Relaxed crystal structures

La2Co2Rh3B4 (Fmmm), relaxed in r2SCAN:
{"group": "Fmmm", "cell": {"a": 5.371, "b": 9.936, "c": 10.948}, "sites": [["La", "8i", 0, 0, 0.3537], ["Co", "8f", 0.25, 0.25, 0.25], ["Rh", "4a", 0, 0, 0], ["Rh", "8e", 0.25, 0.25, 0], ["B", "16m", 0, 0.1658, 0.1374]]}

PuRh3B2 (P6/mmm), relaxed in r2SCAN:
{"group": "P6/mmm", "cell": {"a": 5.626, "c": 2.889}, "sites": [["Pu", "1a", 0, 0, 0], ["Rh", "3g", 0.5, 0, 0.5], ["B", "2c", "1/3", "2/3", 0]]}

PuRhB4 (Cmmm), relaxed in r2SCAN:
{"group": "Cmmm", "cell": {"a": 7.399, "b": 9.45, "c": 3.537}, "sites": [["Pu", "4i", 0, 0.2022, 0], ["Rh", "4g", 0.314, 0, 0], ["B", "4h", 0.1219, 0, 0.5], ["B", "4j", 0, 0.4081, 0.5], ["B", "8q", 0.2222, 0.3421, 0.5]]}

PuRhB4 (Pbam), relaxed in r2SCAN:
{"group": "Pbam", "cell": {"a": 5.998, "b": 11.654, "c": 3.536}, "sites": [["Pu", "4g", 0.1311, 0.1488, 0], ["Rh", "4g", 0.1393, 0.407, 0], ["B", "4h", 0.2893, 0.3128, 0.5], ["B", "4h", 0.3642, 0.4678, 0.5], ["B", "4h", 0.3866, 0.0465, 0.5], ["B", "4h", 0.4752, 0.1918, 0.5]]}

Sc2FeRu2Rh3B2 (Pbam), relaxed in r2SCAN:
{"group": "Pbam", "cell": {"a": 9.233, "b": 9.325, "c": 3.024}, "sites": [["Sc", "4g", 0.1756, 0.3236, 0], ["Fe", "2a", 0, 0, 0], ["Ru", "4h", 0.0699, 0.7853, 0.5], ["Rh", "2d", 0, 0.5, 0.5], ["Rh", "4h", 0.2165, 0.0706, 0.5], ["B", "4g", 0.121, 0.631, 0]]}

FeRh6B3 (Cmc21), relaxed in r2SCAN:
{"group": "Cmc2_1", "cell": {"a": 7.579, "b": 12.725, "c": 4.763}, "sites": [["Fe", "4a", 0, 0.1205, 0.305], ["Rh", "8b", 0.1818, 0.9372, 0.3306], ["Rh", "4a", 0, 0.3245, 0.4853], ["Rh", "4a", 0, 0.4572, 0.9751], ["Rh", "8b", 0.1869, 0.2748, 0.9824], ["B", "4a", 0, 0.1881, 0.7396], ["B", "8b", 0.2087, 0.4079, 0.7216]]}

Sc2FeRh5B2 (P4/mbm), relaxed in r2SCAN:
{"group": "P4/mbm", "cell": {"a": 9.262, "c": 3.053}, "sites": [["Sc", "4g", 0.1749, 0.6749, 0], ["Fe", "2a", 0, 0, 0], ["Rh", "2c", 0, 0.5, 0.5], ["Rh", "8j", 0.0706, 0.2156, 0.5], ["B", "4g", 0.3756, 0.8756, 0]]}
